Relaxed structures from a DFT study of BH3 adsorbed on bare C54-TiSi2(001)

They can include metastable forms and reference structures, such as a clean host or a free molecule. Learned potentials proposed many of the starting structures, and made any amorphous part.

A slab (1 B, 3 H, 64 Si and 32 Ti atoms), relaxed in r2SCAN+rVV10 with the first 48 atoms held:
100
Lattice="12.5473 0 0 -1.763 12.492 0 0 0 23" pbc="T T F"
Si 4.962 0.254 5
Ti 2.242 0.781 5
Si 12.07 1.307 5
Si 9.447 1.816 5
Ti 6.727 2.342 5
Si 4.008 2.869 5
Si 1.384 3.377 5
Ti 11.212 3.904 5
Si 8.493 4.43 5
Si 5.869 4.939 5
Ti 3.15 5.465 5
Si 0.43 5.992 5
Si 10.354 6.5 5
Ti 7.635 7.027 5
Si 4.915 7.553 5
Si 2.292 8.062 5
Ti -0.428 8.588 5
Si 9.4 9.115 5
Si 6.776 9.623 5
Ti 4.057 10.15 5
Si 1.337 10.676 5
Si -1.286 11.184 5
Ti 8.542 11.711 5
Si 5.822 12.238 5
Ti 0 0 7.127
Si 9.828 0.527 7.127
Si 7.204 1.035 7.127
Ti 4.485 1.562 7.127
Si 1.765 2.088 7.127
Si 11.689 2.596 7.127
Ti 8.97 3.123 7.127
Si 6.25 3.65 7.127
Si 3.627 4.158 7.127
Ti 0.907 4.684 7.127
Si 10.735 5.211 7.127
Si 8.112 5.719 7.127
Ti 5.392 6.246 7.127
Si 2.673 6.773 7.127
Si 0.049 7.281 7.127
Ti 9.877 7.808 7.127
Si 7.157 8.334 7.127
Si 4.534 8.842 7.127
Ti 1.815 9.369 7.127
Si -0.905 9.896 7.127
Si 9.019 10.404 7.127
Ti 6.299 10.931 7.127
Si 3.58 11.457 7.127
Si 0.956 11.965 7.127
Si 0.788 1.137 9.165
Ti 11.644 6.275 9.231
Si 0.881 8.353 9.239
Si 3.681 0.474 9.252
Si 8.086 2.07 9.253
Si 5.39 2.525 9.346
Ti 2.679 3.089 9.349
Si -0.068 3.772 9.253
Si 9.862 4.205 9.265
Ti 7.175 4.684 9.306
Si 4.492 5.177 9.274
Si 1.839 5.695 9.252
Si 8.918 6.815 9.303
Si 6.307 7.298 9.262
Ti 3.595 7.809 9.316
Si 10.83 8.816 9.301
Ti 8.104 9.353 9.253
Si 5.359 9.923 9.281
Si 2.717 10.418 9.286
Si 9.813 11.4 9.27
Si 7.295 11.892 9.305
Ti 4.542 12.467 9.266
Ti 10.766 1.554 9.352
Ti -0.019 10.996 9.408
Si 2.155 0.857 11.049
Si 12.199 0.076 11.302
Ti 0.294 2.528 11.345
Ti 1.48 7.044 11.342
Ti 8.683 0.754 11.35
Si 6.098 1.278 11.425
Si 10.176 3.044 11.367
Si 7.705 3.201 11.372
Ti 5.025 3.863 11.427
Si 2.187 4.534 11.361
Ti 9.356 5.507 11.407
Si 6.644 6.14 11.379
Si 4.128 6.318 11.372
Ti 5.71 8.581 11.4
Si 3.091 9.278 11.394
Si 0.541 9.388 11.4
Ti 10.298 10.029 11.449
Si 5.123 11.197 11.403
Si -0.409 5.137 11.458
Si 11.289 7.429 11.484
Si 8.376 8.125 11.478
Si 7.624 10.51 11.522
Ti 2.321 11.773 11.501
Si -0.165 11.354 12.358
H 4.155 2.593 12.82
B 4.803 1.519 12.937
H 3.913 0.655 13.062
H 5.471 1.543 13.94

A slab (1 B, 3 H, 64 Si and 32 Ti atoms), relaxed in r2SCAN+rVV10 with the first 48 atoms held:
100
Lattice="12.5473 0 0 -1.763 12.492 0 0 0 23" pbc="T T F"
Si 4.962 0.254 5
Ti 2.242 0.781 5
Si 12.07 1.307 5
Si 9.447 1.816 5
Ti 6.727 2.342 5
Si 4.008 2.869 5
Si 1.384 3.377 5
Ti 11.212 3.904 5
Si 8.493 4.43 5
Si 5.869 4.939 5
Ti 3.15 5.465 5
Si 0.43 5.992 5
Si 10.354 6.5 5
Ti 7.635 7.027 5
Si 4.915 7.553 5
Si 2.292 8.062 5
Ti -0.428 8.588 5
Si 9.4 9.115 5
Si 6.776 9.623 5
Ti 4.057 10.15 5
Si 1.337 10.676 5
Si -1.286 11.184 5
Ti 8.542 11.711 5
Si 5.822 12.238 5
Ti 0 0 7.127
Si 9.828 0.527 7.127
Si 7.204 1.035 7.127
Ti 4.485 1.562 7.127
Si 1.765 2.088 7.127
Si 11.689 2.596 7.127
Ti 8.97 3.123 7.127
Si 6.25 3.65 7.127
Si 3.627 4.158 7.127
Ti 0.907 4.684 7.127
Si 10.735 5.211 7.127
Si 8.112 5.719 7.127
Ti 5.392 6.246 7.127
Si 2.673 6.773 7.127
Si 0.049 7.281 7.127
Ti 9.877 7.808 7.127
Si 7.157 8.334 7.127
Si 4.534 8.842 7.127
Ti 1.815 9.369 7.127
Si -0.905 9.896 7.127
Si 9.019 10.404 7.127
Ti 6.299 10.931 7.127
Si 3.58 11.457 7.127
Si 0.956 11.965 7.127
Si 3.553 0.529 9.225
Si 0.111 3.593 9.241
Si 9.773 4.278 9.197
Si 10.79 8.855 9.246
Ti 8.06 9.397 9.234
Si 2.723 10.432 9.246
Ti 4.526 12.477 9.241
Si 0.901 1.04 9.267
Si 8.013 2.062 9.281
Si 5.46 2.52 9.294
Ti 2.724 3.104 9.288
Si 4.494 5.171 9.261
Si 8.914 6.876 9.292
Si 6.295 7.303 9.275
Ti 3.589 7.804 9.34
Si 0.877 8.335 9.272
Si 5.338 9.934 9.298
Ti 0.014 10.933 9.282
Si 9.829 11.507 9.26
Si 7.23 11.947 9.291
Ti 10.704 1.616 9.359
Ti 7.193 4.671 9.376
Si 1.83 5.662 9.35
Ti 11.653 6.232 9.371
Si 11.142 3.794 11.064
Si 3.423 1.777 11.29
Si 8.57 3.202 11.341
Si 11.289 0.185 11.375
Ti 8.448 0.647 11.442
Ti 5.104 3.849 11.353
Ti 9.387 5.649 11.423
Si 4.106 6.246 11.408
Si 6.615 6.171 11.395
Ti 1.463 7.065 11.375
Si 11.093 7.793 11.413
Ti 5.751 8.613 11.399
Si 3.067 9.336 11.368
Si 0.524 9.531 11.383
Ti 10.352 10.222 11.355
Si 7.641 10.579 11.444
Ti 2.161 11.739 11.371
Si -0.453 12.362 11.362
Si 5.863 1.16 11.496
Ti 0.627 2.344 11.503
Si 8.486 8.245 11.469
Si 4.84 11.251 11.455
Si 2.414 4.357 11.552
Si -0.605 5.804 12.16
H 0.229 3.43 13.084
H 1.718 2.171 13.166
B 1.478 3.406 13.224
H 1.831 3.914 14.243

A slab (64 Si and 32 Ti atoms), relaxed in r2SCAN+rVV10 with the first 48 atoms held:
96
Lattice="12.5473 0 0 -1.763 12.492 0 0 0 23" pbc="T T F"
Si 4.962 0.254 5
Ti 2.242 0.781 5
Si 12.07 1.307 5
Si 9.447 1.816 5
Ti 6.727 2.342 5
Si 4.008 2.869 5
Si 1.384 3.377 5
Ti 11.212 3.904 5
Si 8.493 4.43 5
Si 5.869 4.939 5
Ti 3.15 5.465 5
Si 0.43 5.992 5
Si 10.354 6.5 5
Ti 7.635 7.027 5
Si 4.915 7.553 5
Si 2.292 8.062 5
Ti -0.428 8.588 5
Si 9.4 9.115 5
Si 6.776 9.623 5
Ti 4.057 10.15 5
Si 1.337 10.676 5
Si -1.286 11.184 5
Ti 8.542 11.711 5
Si 5.822 12.238 5
Ti 0 0 7.127
Si 9.828 0.527 7.127
Si 7.204 1.035 7.127
Ti 4.485 1.562 7.127
Si 1.765 2.088 7.127
Si 11.689 2.596 7.127
Ti 8.97 3.123 7.127
Si 6.25 3.65 7.127
Si 3.627 4.158 7.127
Ti 0.907 4.684 7.127
Si 10.735 5.211 7.127
Si 8.112 5.719 7.127
Ti 5.392 6.246 7.127
Si 2.673 6.773 7.127
Si 0.049 7.281 7.127
Ti 9.877 7.808 7.127
Si 7.157 8.334 7.127
Si 4.534 8.842 7.127
Ti 1.815 9.369 7.127
Si -0.905 9.896 7.127
Si 9.019 10.404 7.127
Ti 6.299 10.931 7.127
Si 3.58 11.457 7.127
Si 0.956 11.965 7.127
Si 0.837 1.12 9.189
Si -0.064 3.748 9.241
Ti 11.655 6.255 9.238
Ti 3.609 7.804 9.226
Si 0.883 8.325 9.235
Si 3.669 0.481 9.26
Ti 10.779 1.532 9.333
Si 8.04 2.116 9.255
Si 5.364 2.626 9.306
Ti 2.67 3.109 9.344
Si 9.885 4.14 9.273
Ti 7.151 4.696 9.267
Si 4.45 5.245 9.286
Si 1.848 5.712 9.251
Si 8.95 6.737 9.271
Si 6.34 7.265 9.272
Si 10.838 8.8 9.309
Ti 8.11 9.351 9.334
Si 5.382 9.863 9.251
Si 2.75 10.338 9.306
Si 9.803 11.424 9.28
Si 7.265 11.964 9.304
Ti -0.001 10.984 9.424
Ti 4.52 12.491 9.358
Si 2.262 0.923 11.145
Si 12.28 0.074 11.304
Ti 0.291 2.528 11.327
Ti 8.336 0.782 11.368
Si 5.549 1.484 11.424
Si 10.059 2.855 11.365
Si 7.581 3.299 11.357
Ti 4.983 4.035 11.423
Si 2.183 4.543 11.356
Ti 9.436 5.401 11.403
Si 6.721 6.047 11.4
Si 4.092 6.612 11.398
Ti 1.448 7.029 11.381
Si 8.614 7.871 11.384
Ti 5.917 8.575 11.391
Si 3.246 9.028 11.441
Si 0.615 9.388 11.389
Ti 10.316 10.042 11.449
Si 7.663 10.873 11.425
Si 5.09 10.983 11.369
Ti 2.351 11.643 11.437
Si -0.361 5.116 11.463
Si 11.283 7.432 11.478
Si -0.104 11.331 12.337

A slab (1 B, 3 H, 64 Si and 32 Ti atoms), relaxed in rev-vdW-DF2 with the first 48 atoms held:
100
Lattice="12.6175 0 0 -1.7729 12.5619 0 0 0 23.1288" pbc="T T F"
Si 4.99 0.255 5.028
Ti 2.255 0.785 5.028
Si 12.138 1.314 5.028
Si 9.5 1.826 5.028
Ti 6.765 2.355 5.028
Si 4.03 2.885 5.028
Si 1.392 3.396 5.028
Ti 11.275 3.926 5.028
Si 8.541 4.455 5.028
Si 5.902 4.967 5.028
Ti 3.168 5.496 5.028
Si 0.432 6.026 5.028
Si 10.412 6.536 5.028
Ti 7.678 7.066 5.028
Si 4.942 7.595 5.028
Si 2.305 8.107 5.028
Ti -0.43 8.636 5.028
Si 9.453 9.166 5.028
Si 6.814 9.677 5.028
Ti 4.08 10.207 5.028
Si 1.344 10.736 5.028
Si -1.293 11.247 5.028
Ti 8.59 11.777 5.028
Si 5.855 12.306 5.028
Ti 0 0 7.167
Si 9.883 0.53 7.167
Si 7.244 1.041 7.167
Ti 4.51 1.571 7.167
Si 1.775 2.1 7.167
Si 11.755 2.611 7.167
Ti 9.02 3.141 7.167
Si 6.285 3.67 7.167
Si 3.647 4.181 7.167
Ti 0.912 4.71 7.167
Si 10.795 5.24 7.167
Si 8.157 5.751 7.167
Ti 5.422 6.281 7.167
Si 2.688 6.811 7.167
Si 0.049 7.322 7.167
Ti 9.932 7.852 7.167
Si 7.197 8.381 7.167
Si 4.559 8.892 7.167
Ti 1.825 9.421 7.167
Si -0.91 9.951 7.167
Si 9.069 10.462 7.167
Ti 6.334 10.992 7.167
Si 3.6 11.521 7.167
Si 0.961 12.032 7.167
Si 3.727 0.465 9.304
Si 0.77 1.096 9.256
Si 8.099 2.131 9.29
Si -0.043 3.75 9.312
Si 9.937 4.201 9.306
Ti 7.21 4.715 9.327
Si 4.5 5.241 9.342
Si 1.846 5.731 9.313
Ti 11.728 6.293 9.291
Si 9.007 6.789 9.314
Si 6.362 7.301 9.325
Ti 3.637 7.847 9.33
Si 0.894 8.394 9.304
Si 10.893 8.859 9.345
Si 5.424 9.957 9.326
Si 7.284 12.012 9.29
Ti 4.568 12.541 9.348
Ti 10.804 1.565 9.361
Si 5.384 2.602 9.371
Ti 2.704 3.122 9.383
Ti 8.153 9.402 9.373
Si 2.759 10.428 9.359
Ti 0.021 11.015 9.425
Si 9.934 11.506 9.359
Si 2.217 0.907 11.082
Ti 8.627 0.81 11.374
Si 6.009 1.4 11.415
Ti 0.264 2.474 11.437
Si 10.226 2.969 11.411
Si 7.706 3.308 11.436
Si 2.173 4.528 11.431
Ti 1.438 7.063 11.428
Si 8.634 7.936 11.446
Ti 5.904 8.631 11.44
Si 7.702 10.921 11.44
Si 11.505 0.139 11.5
Ti 4.954 3.91 11.502
Si -0.412 5.089 11.496
Ti 9.447 5.463 11.463
Si 6.67 6.067 11.472
Si 4.117 6.483 11.457
Si 11.308 7.501 11.516
Si 3.232 9.205 11.494
Si 0.701 9.516 11.482
Ti 10.343 10.107 11.474
Si 5.126 11.161 11.471
Ti 2.365 11.798 11.559
Si -0.271 11.498 12.234
H 4.098 2.61 12.938
B 4.778 1.544 12.999
H 3.927 0.628 13.121
H 5.502 1.554 13.972

A slab (1 B, 3 H, 64 Si and 32 Ti atoms), relaxed in vdW-DF2 with the first 48 atoms held:
100
Lattice="12.8861 0 0 -1.8106 12.8293 0 0 0 23.621" pbc="T T F"
Si 5.096 0.261 5.135
Ti 2.303 0.802 5.135
Si 12.396 1.342 5.135
Si 9.702 1.865 5.135
Ti 6.909 2.405 5.135
Si 4.116 2.946 5.135
Si 1.421 3.468 5.135
Ti 11.515 4.009 5.135
Si 8.722 4.55 5.135
Si 6.028 5.072 5.135
Ti 3.235 5.613 5.135
Si 0.442 6.154 5.135
Si 10.634 6.676 5.135
Ti 7.841 7.217 5.135
Si 5.048 7.757 5.135
Si 2.354 8.28 5.135
Ti -0.44 8.82 5.135
Si 9.654 9.361 5.135
Si 6.959 9.883 5.135
Ti 4.166 10.424 5.135
Si 1.373 10.964 5.135
Si -1.321 11.486 5.135
Ti 8.773 12.027 5.135
Si 5.979 12.568 5.135
Ti 0 0 7.319
Si 10.093 0.541 7.319
Si 7.399 1.063 7.319
Ti 4.606 1.604 7.319
Si 1.813 2.144 7.319
Si 12.005 2.666 7.319
Ti 9.212 3.207 7.319
Si 6.419 3.749 7.319
Si 3.725 4.27 7.319
Ti 0.931 4.811 7.319
Si 11.025 5.352 7.319
Si 8.331 5.873 7.319
Ti 5.538 6.415 7.319
Si 2.745 6.956 7.319
Si 0.05 7.478 7.319
Ti 10.144 8.019 7.319
Si 7.35 8.559 7.319
Si 4.656 9.081 7.319
Ti 1.864 9.622 7.319
Si -0.929 10.163 7.319
Si 9.262 10.685 7.319
Ti 6.469 11.226 7.319
Si 3.677 11.766 7.319
Si 0.982 12.288 7.319
Si 0.79 1.128 9.412
Ti 6.449 0.01 9.536
Si 3.778 0.513 9.504
Ti 11.041 1.577 9.532
Si 8.277 2.219 9.465
Ti 2.728 3.193 9.547
Si -0.079 3.862 9.456
Si 10.157 4.218 9.498
Ti 7.341 4.854 9.508
Si 1.934 5.846 9.527
Ti -0.893 6.428 9.531
Si 9.308 6.914 9.489
Si 6.426 7.507 9.461
Si 0.889 8.588 9.494
Si 11.106 9.073 9.514
Si 5.513 10.228 9.487
Si 2.745 10.63 9.539
Si 5.431 2.658 9.561
Si 4.581 5.383 9.552
Ti 3.744 7.984 9.557
Ti 8.303 9.587 9.649
Ti -0.022 11.295 9.633
Si 10.052 11.738 9.557
Si 7.517 12.223 9.56
Si 2.191 0.872 11.326
Ti 8.662 0.84 11.528
Ti 0.247 2.55 11.54
Si 7.869 7.112 11.463
Si 7.824 3.424 11.616
Ti 9.879 5.542 11.619
Ti 1.514 7.226 11.597
Ti 5.964 8.896 11.604
Si 12.504 0.04 11.739
Si 6.152 1.56 11.654
Si 10.315 2.922 11.672
Ti 4.843 3.882 11.716
Si 2.265 4.653 11.692
Si 5.23 6.416 11.742
Si 3.179 9.456 11.669
Si 0.638 9.66 11.709
Ti 10.669 10.323 11.666
Si 5.006 11.346 11.655
Ti 2.355 12.051 11.723
Si -0.178 5.146 11.827
Si 7.453 11.207 11.973
Si 11.79 7.279 12.168
Si 8.476 9.228 12.605
Si -0.109 11.614 12.704
H 4.159 0.645 13.333
B 4.927 1.613 13.281
H 4.208 2.636 13.286
H 5.662 1.611 14.23

A slab (1 B, 3 H, 64 Si and 32 Ti atoms), relaxed in optB88-vdW with the first 48 atoms held:
100
Lattice="12.6778 0 0 -1.7814 12.6219 0 0 0 23.2392" pbc="T T F"
Si 5.014 0.257 5.052
Ti 2.265 0.789 5.052
Si 12.195 1.321 5.052
Si 9.545 1.835 5.052
Ti 6.797 2.366 5.052
Si 4.05 2.899 5.052
Si 1.398 3.412 5.052
Ti 11.329 3.945 5.052
Si 8.581 4.476 5.052
Si 5.93 4.99 5.052
Ti 3.183 5.522 5.052
Si 0.434 6.054 5.052
Si 10.462 6.568 5.052
Ti 7.714 7.1 5.052
Si 4.966 7.632 5.052
Si 2.316 8.146 5.052
Ti -0.433 8.677 5.052
Si 9.498 9.21 5.052
Si 6.847 9.723 5.052
Ti 4.099 10.256 5.052
Si 1.351 10.787 5.052
Si -1.299 11.3 5.052
Ti 8.631 11.833 5.052
Si 5.883 12.365 5.052
Ti 0 0 7.201
Si 9.93 0.532 7.201
Si 7.279 1.046 7.201
Ti 4.532 1.578 7.201
Si 1.783 2.11 7.201
Si 11.811 2.623 7.201
Ti 9.063 3.156 7.201
Si 6.315 3.688 7.201
Si 3.665 4.201 7.201
Ti 0.916 4.733 7.201
Si 10.847 5.265 7.201
Si 8.196 5.779 7.201
Ti 5.448 6.311 7.201
Si 2.701 6.843 7.201
Si 0.049 7.357 7.201
Ti 9.98 7.889 7.201
Si 7.231 8.421 7.201
Si 4.581 8.934 7.201
Ti 1.834 9.466 7.201
Si -0.914 9.999 7.201
Si 9.113 10.512 7.201
Ti 6.364 11.045 7.201
Si 3.617 11.576 7.201
Si 0.966 12.089 7.201
Si 3.725 0.485 9.349
Si 0.777 1.121 9.27
Si 8.176 2.104 9.335
Si -0.064 3.805 9.337
Si 1.852 5.743 9.346
Ti 11.77 6.334 9.329
Si 0.899 8.444 9.33
Ti 8.191 9.455 9.346
Ti 10.868 1.569 9.435
Si 5.415 2.559 9.432
Ti 2.71 3.127 9.425
Si 9.968 4.241 9.363
Ti 7.254 4.733 9.389
Si 4.551 5.237 9.363
Si 9.026 6.889 9.403
Si 6.369 7.366 9.353
Ti 3.635 7.891 9.416
Si 10.942 8.902 9.394
Si 5.429 10.028 9.364
Si 2.738 10.52 9.38
Si 9.937 11.535 9.386
Si 7.377 12.018 9.379
Ti 4.595 12.594 9.359
Ti -0.008 11.091 9.473
Si 2.157 0.872 11.147
Ti 8.724 0.762 11.423
Ti 0.258 2.534 11.437
Ti 1.521 7.121 11.425
Si 12.123 0.086 11.515
Si 6.116 1.316 11.499
Si 10.238 3.042 11.491
Si 7.755 3.235 11.481
Ti 5.053 3.904 11.517
Si 2.213 4.558 11.474
Ti 9.472 5.556 11.492
Si 6.753 6.208 11.492
Si 4.197 6.374 11.486
Ti 5.772 8.662 11.476
Si 3.124 9.399 11.515
Si 0.554 9.487 11.512
Ti 10.402 10.128 11.538
Si 5.141 11.261 11.513
Si -0.349 5.19 11.596
Si 11.42 7.465 11.634
Si 7.699 10.703 11.612
Ti 2.333 11.903 11.597
Si 8.425 8.312 11.655
Si -0.194 11.474 12.441
H 4.198 2.618 12.928
B 4.836 1.536 13.039
H 3.953 0.662 13.155
H 5.52 1.546 14.034

A slab (1 B, 3 H, 64 Si and 32 Ti atoms), relaxed in RPBE with the first 48 atoms held:
100
Lattice="12.7079 0 0 -1.7856 12.6519 0 0 0 23.2944" pbc="T T F"
Si 5.026 0.257 5.064
Ti 2.271 0.791 5.064
Si 12.225 1.324 5.064
Si 9.568 1.839 5.064
Ti 6.813 2.372 5.064
Si 4.059 2.906 5.064
Si 1.402 3.42 5.064
Ti 11.355 3.954 5.064
Si 8.602 4.487 5.064
Si 5.944 5.002 5.064
Ti 3.19 5.535 5.064
Si 0.435 6.069 5.064
Si 10.486 6.583 5.064
Ti 7.733 7.117 5.064
Si 4.978 7.65 5.064
Si 2.321 8.165 5.064
Ti -0.433 8.698 5.064
Si 9.52 9.232 5.064
Si 6.863 9.746 5.064
Ti 4.109 10.28 5.064
Si 1.354 10.813 5.064
Si -1.302 11.327 5.064
Ti 8.651 11.861 5.064
Si 5.896 12.395 5.064
Ti 0 0 7.218
Si 9.954 0.534 7.218
Si 7.296 1.048 7.218
Ti 4.542 1.582 7.218
Si 1.788 2.115 7.218
Si 11.839 2.629 7.218
Ti 9.085 3.163 7.218
Si 6.33 3.697 7.218
Si 3.673 4.211 7.218
Ti 0.919 4.744 7.218
Si 10.872 5.278 7.218
Si 8.216 5.792 7.218
Ti 5.461 6.326 7.218
Si 2.707 6.86 7.218
Si 0.05 7.374 7.218
Ti 10.003 7.908 7.218
Si 7.249 8.441 7.218
Si 4.592 8.955 7.218
Ti 1.838 9.489 7.218
Si -0.917 10.023 7.218
Si 9.134 10.537 7.218
Ti 6.38 11.071 7.218
Si 3.626 11.604 7.218
Si 0.968 12.118 7.218
Si 0.798 1.14 9.289
Ti 11.797 6.353 9.348
Si 3.735 0.481 9.374
Si 8.186 2.107 9.367
Si -0.068 3.815 9.37
Si 9.991 4.25 9.383
Ti 7.266 4.747 9.408
Si 4.546 5.251 9.393
Si 1.859 5.769 9.37
Si 9.039 6.894 9.423
Si 6.391 7.38 9.382
Ti 3.643 7.907 9.424
Si 0.895 8.459 9.358
Si 10.968 8.926 9.423
Ti 8.207 9.472 9.368
Si 5.436 10.038 9.393
Si 2.754 10.54 9.411
Si 9.945 11.555 9.395
Si 7.391 12.052 9.422
Ti 4.605 12.628 9.395
Ti 10.901 1.57 9.462
Si 5.447 2.579 9.456
Ti 2.714 3.134 9.463
Ti -0.013 11.129 9.519
Si 2.182 0.863 11.193
Si 12.292 0.083 11.483
Ti 8.74 0.774 11.483
Si 6.128 1.349 11.539
Ti 0.297 2.549 11.483
Si 10.304 3.057 11.504
Si 7.792 3.273 11.506
Si 2.204 4.593 11.504
Ti 9.481 5.557 11.548
Si 6.734 6.191 11.521
Si 4.172 6.424 11.509
Ti 1.483 7.128 11.482
Ti 5.823 8.684 11.535
Si 3.158 9.381 11.54
Si 5.18 11.285 11.54
Ti 5.059 3.924 11.571
Si -0.418 5.178 11.594
Si 11.399 7.522 11.621
Si 8.539 8.216 11.601
Si 0.565 9.513 11.55
Ti 10.434 10.166 11.594
Si 7.742 10.717 11.62
Ti 2.361 11.919 11.645
Si -0.164 11.498 12.514
H 4.206 2.633 13.027
B 4.859 1.553 13.11
H 3.971 0.675 13.227
H 5.557 1.553 14.103

The free adsorbate (1 B and 3 H atoms), relaxed in optB88-vdW:
4
pbc="F F F"
B 0 0 0
H -0.782 -0.509 -0.74
H 1.154 -0.286 -0.065
H -0.372 0.795 0.805

A slab (64 Si and 32 Ti atoms), relaxed in rev-vdW-DF2 with the first 48 atoms held:
96
Lattice="12.6175 0 0 -1.7729 12.5619 0 0 0 23.1288" pbc="T T F"
Si 4.99 0.255 5.028
Ti 2.255 0.785 5.028
Si 12.138 1.314 5.028
Si 9.5 1.826 5.028
Ti 6.765 2.355 5.028
Si 4.03 2.885 5.028
Si 1.392 3.396 5.028
Ti 11.275 3.926 5.028
Si 8.541 4.455 5.028
Si 5.902 4.967 5.028
Ti 3.168 5.496 5.028
Si 0.432 6.026 5.028
Si 10.412 6.536 5.028
Ti 7.678 7.066 5.028
Si 4.942 7.595 5.028
Si 2.305 8.107 5.028
Ti -0.43 8.636 5.028
Si 9.453 9.166 5.028
Si 6.814 9.677 5.028
Ti 4.08 10.207 5.028
Si 1.344 10.736 5.028
Si -1.293 11.247 5.028
Ti 8.59 11.777 5.028
Si 5.855 12.306 5.028
Ti 0 0 7.167
Si 9.883 0.53 7.167
Si 7.244 1.041 7.167
Ti 4.51 1.571 7.167
Si 1.775 2.1 7.167
Si 11.755 2.611 7.167
Ti 9.02 3.141 7.167
Si 6.285 3.67 7.167
Si 3.647 4.181 7.167
Ti 0.912 4.71 7.167
Si 10.795 5.24 7.167
Si 8.157 5.751 7.167
Ti 5.422 6.281 7.167
Si 2.688 6.811 7.167
Si 0.049 7.322 7.167
Ti 9.932 7.852 7.167
Si 7.197 8.381 7.167
Si 4.559 8.892 7.167
Ti 1.825 9.421 7.167
Si -0.91 9.951 7.167
Si 9.069 10.462 7.167
Ti 6.334 10.992 7.167
Si 3.6 11.521 7.167
Si 0.961 12.032 7.167
Si 3.702 0.453 9.283
Si 0.825 1.08 9.296
Ti 10.807 1.573 9.301
Si 8.06 2.143 9.316
Si -0.013 3.684 9.298
Si 9.947 4.129 9.322
Ti 7.211 4.709 9.308
Si 4.497 5.266 9.34
Si 1.852 5.729 9.305
Si 9.034 6.769 9.309
Si 6.378 7.281 9.336
Ti 3.642 7.84 9.284
Si 0.895 8.397 9.301
Si 10.861 8.91 9.331
Si 5.433 9.925 9.313
Si 2.782 10.384 9.341
Si 7.249 12.049 9.296
Si 5.412 2.632 9.35
Ti 2.724 3.127 9.372
Ti -0.888 6.29 9.358
Ti 8.149 9.407 9.389
Ti 0.028 11.008 9.424
Si 9.914 11.579 9.393
Ti 4.537 12.561 9.403
Si 2.399 1.025 11.197
Ti 8.403 0.786 11.402
Ti 0.29 2.398 11.445
Si 2.241 4.556 11.433
Si -0.302 4.902 11.426
Ti 9.571 5.415 11.425
Ti 1.378 7.041 11.41
Ti 5.965 8.607 11.441
Si 7.639 10.958 11.437
Si 5.099 11.063 11.449
Si 5.472 1.453 11.469
Si 10.189 2.731 11.502
Si 7.682 3.384 11.461
Ti 5.022 4.035 11.482
Si 6.806 5.98 11.506
Si 4.086 6.64 11.489
Si 11.23 7.728 11.472
Si 8.652 7.852 11.463
Si 3.262 9.048 11.522
Si 0.693 9.505 11.49
Ti 10.276 10.197 11.462
Ti 2.356 11.676 11.473
Si 11.166 0.371 11.589
Si -0.263 11.552 12.143

A slab (64 Si and 32 Ti atoms), relaxed in vdW-DF2 with the first 48 atoms held:
96
Lattice="12.8861 0 0 -1.8106 12.8293 0 0 0 23.621" pbc="T T F"
Si 5.096 0.261 5.135
Ti 2.303 0.802 5.135
Si 12.396 1.342 5.135
Si 9.702 1.865 5.135
Ti 6.909 2.405 5.135
Si 4.116 2.946 5.135
Si 1.421 3.468 5.135
Ti 11.515 4.009 5.135
Si 8.722 4.55 5.135
Si 6.028 5.072 5.135
Ti 3.235 5.613 5.135
Si 0.442 6.154 5.135
Si 10.634 6.676 5.135
Ti 7.841 7.217 5.135
Si 5.048 7.757 5.135
Si 2.354 8.28 5.135
Ti -0.44 8.82 5.135
Si 9.654 9.361 5.135
Si 6.959 9.883 5.135
Ti 4.166 10.424 5.135
Si 1.373 10.964 5.135
Si -1.321 11.486 5.135
Ti 8.773 12.027 5.135
Si 5.979 12.568 5.135
Ti 0 0 7.319
Si 10.093 0.541 7.319
Si 7.399 1.063 7.319
Ti 4.606 1.604 7.319
Si 1.813 2.144 7.319
Si 12.005 2.666 7.319
Ti 9.212 3.207 7.319
Si 6.419 3.749 7.319
Si 3.725 4.27 7.319
Ti 0.931 4.811 7.319
Si 11.025 5.352 7.319
Si 8.331 5.873 7.319
Ti 5.538 6.415 7.319
Si 2.745 6.956 7.319
Si 0.05 7.478 7.319
Ti 10.144 8.019 7.319
Si 7.35 8.559 7.319
Si 4.656 9.081 7.319
Ti 1.864 9.622 7.319
Si -0.929 10.163 7.319
Si 9.262 10.685 7.319
Ti 6.469 11.226 7.319
Si 3.677 11.766 7.319
Si 0.982 12.288 7.319
Si 0.797 1.152 9.445
Si -0.083 3.808 9.377
Si 3.704 0.534 9.484
Ti 11.028 1.565 9.535
Si 8.229 2.217 9.461
Si 5.423 2.704 9.545
Ti 2.691 3.201 9.542
Si 10.127 4.184 9.511
Ti 7.305 4.87 9.532
Si 4.55 5.388 9.459
Si 1.929 5.836 9.549
Ti -0.888 6.415 9.524
Si 9.295 6.895 9.51
Si 6.495 7.488 9.49
Ti 3.749 7.999 9.525
Si 0.932 8.58 9.476
Si 5.534 10.214 9.48
Si 2.761 10.626 9.525
Ti 6.398 0.038 9.56
Si 11.131 9.006 9.581
Ti -0.016 11.296 9.641
Si 10.049 11.747 9.579
Si 7.509 12.244 9.595
Ti 8.313 9.577 9.684
Si 2.252 1.048 11.423
Ti 8.428 0.838 11.545
Ti 0.085 2.695 11.55
Si 7.712 3.375 11.605
Ti 4.786 4.074 11.602
Ti 10.029 5.493 11.629
Si 5.726 6.406 11.635
Ti 1.631 7.261 11.586
Si 8.137 7.271 11.635
Ti 6.07 8.938 11.622
Si 5.032 11.328 11.64
Ti 2.432 12.063 11.63
Si 12.665 0.119 11.687
Si 10.207 2.82 11.731
Si 2.12 4.621 11.741
Si 3.275 9.465 11.67
Si 0.651 9.66 11.674
Ti 10.75 10.358 11.706
Si 5.752 1.65 11.779
Si 11.714 7.726 11.896
Si 7.461 11.281 11.989
Si -0.229 5.526 12.087
Si 0.024 11.678 12.698
Si 8.532 9.406 12.754
